Relaxed structures from a DFT study of Ga on Al's site near the interface of amorphous Al2O3 on amorphous InGaZn4O7

They can include metastable forms and reference structures, such as a clean host or a free molecule. Learned potentials proposed many of the starting structures, and made any amorphous part.

A periodic cell (Al103Ga23In22O310Zn88), relaxed in HSE06:
546
Lattice="11 11 0 -11 11 0 0 0 25.5228" pbc="T T T"
Zn 3.57 4.389 0.033
Al -7.381 12.344 0.029
Al 3.62 12.345 0.031
Zn 3.569 15.388 0.036
Zn 0.557 1.343 0.172
O -2.437 7.761 0.165
Zn 0.559 12.34 0.187
O -5.482 14.884 0.162
O 5.517 14.882 0.162
O -2.438 18.76 0.163
Al -0.309 4.588 0.324
Al -0.311 15.587 0.328
Zn 2.241 6.976 0.358
Zn -0.48 7.908 0.418
Zn -5.908 8.634 0.363
Zn 5.09 8.634 0.36
Zn 2.241 17.971 0.356
Zn -0.482 18.906 0.419
Ga -4.355 11.497 0.494
Ga 6.645 11.497 0.493
O -3.996 9.729 0.563
O 7.004 9.728 0.562
In -3.423 5.827 0.659
In -3.424 16.825 0.658
O -7.798 8.84 0.765
O 3.202 8.84 0.764
O 3 5.612 1.417
O -4.986 7.202 1.415
O 6.013 7.202 1.411
Zn -2.376 13.289 1.415
Zn 8.62 13.297 1.406
O 2.999 16.613 1.42
O -7.039 12.858 1.687
O 3.96 12.858 1.689
O -0.563 1.556 1.815
O -0.561 12.553 1.828
O -3.226 3.982 2.054
O -0.127 4.478 2.107
O 0.872 7.602 2.087
In -3.248 8.454 2.1
In 7.749 8.451 2.1
O -4.129 12.358 2.101
O 6.873 12.361 2.097
O -3.223 14.975 2.056
O -0.128 15.48 2.111
O 0.873 18.602 2.09
In -5.274 14.195 2.257
In 5.722 14.195 2.258
Zn 4.465 6.523 2.371
Zn 4.466 17.522 2.373
O -2.339 6.589 2.545
O -2.347 17.584 2.541
Zn 1.366 5.702 2.563
Zn -8.627 8.899 2.604
Zn 2.368 8.906 2.606
Zn 1.367 16.701 2.567
Zn -0.266 10.896 2.805
Zn 10.716 10.897 2.78
O -1.461 9.364 2.939
O -1.458 20.356 2.936
O -9.317 10.684 3.037
O 1.688 10.687 3.032
Ga -7.939 11.962 3.044
Ga 3.06 11.96 3.048
Zn 0.337 2.794 3.146
Zn 0.34 13.796 3.153
O -6.122 15.874 3.299
O 4.872 15.873 3.302
Zn -0.509 7.696 3.529
Zn -0.503 18.697 3.534
In -2.059 4.825 3.631
O -7.201 7.913 3.616
O 3.8 7.916 3.61
O -4.043 9.579 3.626
O 6.964 9.583 3.625
In -2.057 15.824 3.631
O 2.182 2.448 3.788
O -6.599 11.015 3.844
O 4.41 11.017 3.841
O 2.184 13.451 3.792
Zn -4.692 11.641 3.852
Zn 6.316 11.646 3.851
O 1.965 5.462 4.436
Zn -5.705 8.934 4.44
Zn 5.292 8.944 4.43
O -5.452 13.542 4.355
O 5.557 13.544 4.356
O 1.961 16.465 4.441
In 3.446 3.858 4.625
Ga -2.362 10.004 4.584
Ga 8.645 10.005 4.583
In 3.44 14.861 4.632
O -0.788 3.395 4.677
O -0.785 14.401 4.683
Zn -5.243 5.711 4.83
O -0.728 11.155 4.787
O 10.277 11.158 4.771
Zn -5.235 16.712 4.826
O 0.919 8.373 4.857
O 0.928 19.383 4.862
O -1.035 6.298 5.014
O -1.036 17.307 5.012
Zn 2.608 7.317 5.064
Zn 2.613 18.314 5.076
Zn -9.969 10.331 5.157
Zn 0.995 10.312 5.246
O -3.418 5.016 5.275
O -3.413 16.012 5.277
O -3.33 11.416 5.353
O 7.679 11.42 5.351
O 6.352 7.364 5.549
O -4.658 7.362 5.558
In 0.392 4.827 5.724
Zn -6.741 11.463 5.732
Zn 4.264 11.467 5.728
In 0.388 15.835 5.734
O -2.078 8.616 5.76
O -2.071 19.625 5.769
Ga -2.882 6.856 5.9
Zn -1.581 12.536 5.939
Zn 9.42 12.536 5.933
Ga -2.872 17.86 5.898
O -6.355 15.638 6.076
O 4.64 15.637 6.082
O -5.905 9.738 6.197
O 5.101 9.741 6.192
O -8.597 11.216 6.204
O 2.414 11.23 6.21
In -4.551 14.214 6.179
In 6.449 14.218 6.181
In -0.266 7.926 6.585
In -0.254 18.944 6.59
O 1.806 3.579 6.665
O 1.805 14.591 6.676
O 3.247 7.739 6.833
O 3.244 18.728 6.849
Zn -4.364 10.801 6.915
Zn 6.639 10.807 6.91
Zn 1.516 1.656 7.032
O -5.628 12.455 7.021
O 5.377 12.458 7.019
Zn 1.523 12.668 7.036
O -2.812 13.452 7.145
O 8.192 13.458 7.144
Zn -5.679 8.131 7.234
Zn 5.326 8.129 7.219
O 0.562 6.157 7.408
O 0.723 9.489 7.446
O 0.558 17.165 7.416
Zn -8.243 9.585 7.456
Zn 2.767 9.589 7.458
O 0.74 20.451 7.518
O -0.301 1.465 7.596
O -0.296 12.475 7.6
O -2.263 6.907 7.719
O -2.268 17.908 7.722
Zn 4.691 5.116 7.96
Zn 4.683 16.119 7.97
Zn 2.333 6.783 8.213
O -4.741 15.043 8.186
O 6.256 15.047 8.186
Zn 2.321 17.794 8.241
Ga 1.97 3.833 8.519
O -5.4 6.759 8.54
O 5.603 6.757 8.527
O -4.221 9.649 8.457
O 6.776 9.657 8.452
Ga 1.971 14.841 8.531
Zn -1.295 2.859 8.55
Zn 0.041 10.833 8.648
Zn -6.761 12.182 8.581
Zn 4.241 12.193 8.578
Zn -1.295 13.862 8.552
Zn 0.04 21.831 8.653
Zn -3.695 5.633 8.84
Zn -4.003 13.369 8.805
Zn 7.001 13.377 8.805
Zn -3.684 16.632 8.823
Zn -0.76 5.723 8.941
O -7.163 10.3 8.921
O 3.839 10.312 8.921
O -8.442 13.121 8.894
O 2.56 13.127 8.898
Zn -0.748 16.726 8.959
O 3.117 5.125 9.096
In -2.656 8.51 9.141
In 8.337 8.517 9.13
O 3.117 16.127 9.115
O -2.215 4.473 9.35
O -2.209 15.472 9.345
O 0.39 4.009 9.403
O 0.398 15.018 9.426
O -1.489 10.13 9.703
O 9.505 10.13 9.706
O 2.333 7.779 9.807
O -5.311 12.405 9.934
O 5.689 12.417 9.934
O 2.369 18.735 9.867
Zn -5.287 10.241 10.096
Zn 5.712 10.251 10.087
O -2.436 13.046 10.083
O 8.566 13.051 10.085
O -0.569 7.143 10.242
O -9.825 10.97 10.262
O 1.177 10.968 10.256
O -0.541 18.127 10.275
O -3.462 7.097 10.417
Zn -5.47 7.281 10.403
Zn 5.541 7.276 10.39
O -3.454 18.098 10.407
In -8.148 9.615 10.69
In 2.855 9.619 10.691
Ga -2.429 11.375 10.828
Ga 8.566 11.378 10.825
Ga 1.08 7.275 11.017
In -8.852 12.693 10.982
In 2.149 12.695 10.982
Ga -2.573 3.688 11.116
Ga -2.575 14.683 11.111
Ga 1.097 18.266 11.072
Zn 3.49 5.102 11.199
O -6.233 8.849 11.244
O 4.77 8.845 11.22
Zn 3.472 16.11 11.237
Zn 0.4 4.392 11.37
Zn -0.209 9.973 11.403
O -3.82 10.398 11.384
O 7.174 10.402 11.382
Ga -5.595 13.467 11.398
Ga 5.408 13.482 11.396
O -4.393 14.889 11.367
O 6.61 14.902 11.365
Zn 0.406 15.405 11.392
Zn -0.214 20.974 11.404
O -7.294 14.18 11.48
O 3.705 14.186 11.492
Zn -2.017 6.96 11.734
Zn -2.014 17.963 11.731
O -7.513 11.317 11.819
O 3.485 11.318 11.822
O -1.403 15.937 11.85
O -1.395 4.944 11.853
O 4.95 6.147 11.942
O 1.713 5.767 11.961
O -6.053 6.147 11.951
O 1.198 8.798 12.035
O 1.204 19.818 12.046
O 1.708 16.772 12.058
O 0.726 2.657 12.156
O -1.2 11.427 12.175
O 9.788 11.427 12.179
O 0.73 13.659 12.156
O -1.586 8.652 12.655
O -1.585 19.657 12.655
Zn -4.53 5.305 12.791
Zn -4.533 16.295 12.787
O -2.532 2.649 12.901
O -2.533 13.637 12.897
Zn -6.268 7.857 12.985
Zn 4.782 7.879 12.963
Zn -3.247 9.586 13.036
Zn 7.767 9.607 13.036
Ga -0.81 1.975 13.125
O -5.374 12.636 13.143
O 5.634 12.646 13.135
Ga -0.806 12.975 13.124
Al -6.886 11.529 13.421
Al 4.124 11.556 13.417
O -2.999 6.242 13.625
O -3.004 17.244 13.616
Zn 0.032 8.587 13.699
Zn 0.032 19.588 13.698
Zn -1.331 5.29 13.812
Zn -1.335 16.293 13.802
O 3.064 7.612 13.866
O 3.01 18.54 13.89
Ga 2.056 6.089 14.009
Al 2.008 17.079 14.042
O -4.657 8.335 14.107
O 6.36 8.352 14.106
Ga -3.875 13.418 14.123
Ga 7.12 13.428 14.124
Zn -6.669 14.223 14.108
Zn 4.312 14.266 14.095
Zn 1.561 2.684 14.162
Zn 1.564 13.709 14.153
O 2.731 15.441 14.24
O 0.227 17.681 14.239
O 2.741 4.386 14.258
O 0.214 6.69 14.279
O -6.771 9.988 14.346
O 4.245 10.023 14.349
O -7.82 12.65 14.29
O 3.184 12.679 14.279
O 6.187 15.072 14.35
O 0.184 1.253 14.434
O -0.446 3.75 14.41
O 0.189 12.267 14.437
O -0.448 14.755 14.401
O -4.806 15.063 14.35
O -3.785 10.644 14.621
O 7.225 10.661 14.619
O 1.246 9.654 14.835
O 1.244 20.639 14.85
Al -3.441 7.32 14.984
Al -8.142 8.924 14.957
Al 2.871 8.972 14.956
Al -3.43 18.324 14.977
Al -5.208 9.766 15.26
Al 5.804 9.784 15.261
Al -10.629 11.008 15.572
Al 0.369 11.016 15.568
O -3.199 12.89 15.779
O 7.803 12.9 15.78
O -1.992 7.847 15.868
O -1.961 18.832 15.851
O 4.343 5.675 16.017
O -1.281 10.432 15.971
O 9.717 10.428 15.972
Al -2.872 11.182 15.995
Al 8.135 11.194 15.996
O 4.34 16.692 16.021
O 1.819 17.012 15.996
Al -0.232 3.784 16.127
O 1.855 6.012 16.087
Al 0.225 6.705 16.099
Al -0.232 14.79 16.118
Al -5.1 15.781 16.062
Al 5.893 15.78 16.067
Al 0.188 17.719 16.062
Al 2.976 4.413 16.176
O -4.204 6.38 16.235
O -6.406 14.232 16.173
O 4.592 14.249 16.172
Al 2.959 15.445 16.155
O -4.198 17.385 16.226
O 1.496 3.257 16.283
O 1.498 14.265 16.27
O -0.886 5.431 16.609
O -7.823 8.414 16.601
O 3.177 8.442 16.593
O -5.669 11.165 16.565
O 5.338 11.174 16.567
O -0.895 16.431 16.598
O -4.659 8.898 16.706
O 6.365 8.909 16.702
O -3.6 4.168 16.985
Al -1.272 8.971 16.975
O -3.603 15.166 16.981
Al -1.271 19.968 16.975
O 0.332 8.203 17.076
O -10.093 11.546 17.074
O 0.916 11.548 17.068
Al -6.156 12.777 17.131
Al 4.844 12.789 17.125
O 0.329 19.195 17.075
O -1.15 2.888 17.258
O -1.149 13.893 17.251
Al 3.483 6.476 17.404
Al 3.505 17.495 17.415
Al 1.623 13.009 17.539
Al -3.033 13.547 17.528
Al 7.964 13.549 17.534
Al -2.448 16.371 17.549
Al 1.617 2.002 17.553
Al -2.444 5.37 17.554
O -3.265 10.999 17.734
O 7.739 11.014 17.736
Al -4.585 7.455 17.795
Al 6.408 7.46 17.789
Al 1.926 8.662 17.837
Al 1.918 19.652 17.839
O 3.064 15.732 17.94
O 3.091 4.706 17.96
Al -4.921 10.239 17.98
Al 6.084 10.249 17.982
O -7.714 12.532 17.956
O 3.289 12.538 17.951
O -4.826 13.341 18.215
O 6.172 13.347 18.215
O -5.984 6.564 18.444
O 5.008 6.567 18.431
O -3.225 6.598 18.571
O 2.415 7.202 18.63
O -3.23 17.599 18.565
O 2.413 18.196 18.632
O -1.512 9.435 18.675
O -1.516 20.435 18.674
O -8.786 10.034 18.846
O 2.216 10.041 18.849
O 1.092 2.94 18.946
O 1.093 13.946 18.933
Al -0.804 3.078 19.113
O -1.834 4.58 19.109
O -5.013 8.819 19.085
O 5.982 8.823 19.077
O -2.206 12.898 19.083
O 8.789 12.902 19.094
Al -0.803 14.078 19.104
O -1.838 15.578 19.103
Al -2.06 11.139 19.239
Al 8.94 11.143 19.241
O -5.912 11.131 19.326
O 5.089 11.136 19.328
Al -7.672 11.335 19.257
Al 3.329 11.343 19.256
Al 2.514 4.182 19.511
Al 2.508 15.188 19.493
Al -5.259 14.1 19.726
Al 5.739 14.102 19.728
O -4.552 4.695 20.061
O 1.135 5.297 20.073
Al -5.813 5.934 20.083
Al 5.184 5.936 20.069
Al -0.994 8.51 20.069
O -7.052 14.099 20.121
O 3.944 14.111 20.11
O -4.555 15.696 20.054
O 1.136 16.294 20.078
Al -0.997 19.509 20.066
Al -2.825 5.632 20.155
O 0.731 8.415 20.156
Al -2.828 16.631 20.151
O 0.729 19.412 20.154
Al 2.025 6.961 20.335
O -0.326 11.254 20.266
O 10.674 11.255 20.266
Al 2.028 17.958 20.338
Al -9.822 10.145 20.427
Al 1.18 10.149 20.426
O -1.672 7.004 20.467
O -1.678 18.004 20.462
O 3.57 5.573 20.639
Al -5.953 8.64 20.572
Al 5.045 8.642 20.567
O -3.24 10.81 20.559
O 7.757 10.81 20.559
O 3.569 16.578 20.641
O -8.553 11.416 20.793
O 2.446 11.425 20.793
Al -4.892 11.342 20.856
Al 6.106 11.346 20.862
O -0.472 14.028 20.943
O -0.476 3.032 20.951
O -7.681 8.331 20.978
O 3.318 8.33 20.976
O -5.085 13.065 21.149
O -5.144 7.155 21.194
O 5.855 7.155 21.185
O 5.902 13.069 21.15
Al 0.562 4.367 21.423
Al 0.569 15.357 21.424
O -1.479 9.191 21.648
O -1.479 20.19 21.646
Al -0.254 1.429 21.669
O -5.698 9.986 21.658
O 5.3 9.986 21.657
Al -0.254 12.428 21.668
Al 4.256 13.632 21.849
Al -6.725 13.623 21.852
O 2.178 3.767 22.037
O -2.63 5.553 22.023
O 2.188 14.76 22.043
O -2.627 16.549 22.02
O 1.838 6.639 22.137
O 1.838 17.639 22.139
Al -1.972 7.3 22.189
Al -2.59 10.491 22.227
Al 8.409 10.49 22.225
Al -1.973 18.297 22.186
O -10.053 10.077 22.362
O 0.947 10.081 22.361
Al 3.283 5.331 22.504
O -1.763 12.13 22.525
O 9.238 12.128 22.525
Al 3.283 16.333 22.508
Al -8.65 11.319 22.581
Al 2.348 11.323 22.582
Al -8.017 8.063 22.745
Al 2.984 8.063 22.743
O -7.037 12.144 22.772
O 3.959 12.149 22.772
O -6.286 15.075 22.822
O 4.713 15.079 22.821
O 1.07 1.618 22.93
O 1.067 12.621 22.931
O -0.219 4.824 22.959
O -3.366 7.933 23.008
O 7.633 7.932 23.004
O -4.158 11.321 22.995
O 6.839 11.324 22.989
O -0.215 15.815 22.96
Al -5.023 7.213 23.082
Al 5.977 7.212 23.076
O -6.786 6.821 23.163
O 4.215 6.819 23.158
Al -2.047 4.59 23.339
O -0.561 7.495 23.268
Al -2.046 15.587 23.338
O -0.563 18.492 23.266
Al -0.383 9.31 23.366
Al -5.929 10.563 23.38
Al 5.068 10.563 23.379
O -3.442 14.38 23.399
O 7.557 14.382 23.398
Al -0.385 20.307 23.365
O -7.741 9.844 23.479
O 3.259 9.844 23.477
Al -3.099 12.66 23.546
Al 7.899 12.662 23.541
Al 0.822 6.359 23.647
Al 0.82 17.356 23.648
Al 1.648 3.268 23.762
Al 1.645 14.267 23.768
O -2.034 9.947 23.891
O 8.964 9.945 23.889
Al -4.956 15.216 24.001
Al 6.043 15.216 24.001
O 2.279 5.089 24.082
O -5.245 8.865 24.082
O 5.755 8.865 24.079
O 2.277 16.09 24.085
O -4.461 5.876 24.213
O 1.942 7.867 24.211
O -4.46 16.877 24.21
O 1.939 18.868 24.212
Al -3.299 8.89 24.546
Al 7.698 8.888 24.544
O -7.989 13.733 24.758
O 3.011 13.735 24.762
Al -8.881 9.569 24.993
Al 2.121 9.57 24.992
O 0.39 3.167 25.083
O -1.923 4.745 25.119
O 0.301 9.535 25.074
O -5.952 11.409 25.076
O 5.048 11.409 25.075
O 0.39 14.165 25.092
O -1.923 15.746 25.118
O 0.299 20.535 25.075
O -2.983 12.474 25.268
O 8.015 12.473 25.264
O 0.348 6.155 25.414
O 0.346 17.154 25.415
O -8.826 11.318 25.491
O 2.175 11.319 25.486
